Relaxed surfaces of Sc2GeTe4 (C2/m)

Miller indices refer to the conventional cell with roughly a = 13.8 Å, b = 4.2 Å, c = 7.2 Å, beta = 100.0°. A slab's termination, or an adsorbate's site, needn't be the most stable one. Unless it was free, the lattice is the bulk crystal's, which may come from another functional.

A (100) slab (2 Ge, 4 Sc and 8 Te atoms), relaxed in r2SCAN+rVV10 with the first 7 atoms held:
14
Lattice="4.138 0 0 0 7.1383 0 0 0 27.0144" pbc="T T F"
Te 0 2.366 10.86
Te 2.069 5.965 10.874
Ge 0 0 12.629
Te 2.069 1.173 14.385
Te 0 4.773 14.399
Sc 0 2.429 16.134
Sc 2.069 5.908 16.059
Te 2.069 3.563 7.441
Te 0 7.108 7.448
Sc 0 4.717 9.003
Sc 2.069 1.198 9.074
Te 2.069 3.583 17.9
Te 0 7.121 17.904
Ge 2.069 1.165 19.158

A (100) slab (2 Ge, 4 Sc and 8 Te atoms), relaxed in r2SCAN+rVV10 with the first 7 atoms held:
14
Lattice="4.138 0 0 0 7.1383 0 0 0 27.0144" pbc="T T F"
Te 0 2.366 10.86
Te 2.069 5.965 10.874
Ge 0 0 12.629
Te 2.069 1.173 14.385
Te 0 4.773 14.399
Sc 0 2.429 16.134
Sc 2.069 5.908 16.059
Te 2.069 3.577 7.443
Te 0 7.113 7.47
Sc 0 4.718 9.023
Sc 2.069 1.205 9.081
Te 2.069 3.65 17.912
Te 0 7.05 17.948
Ge 2.069 1.29 19.149
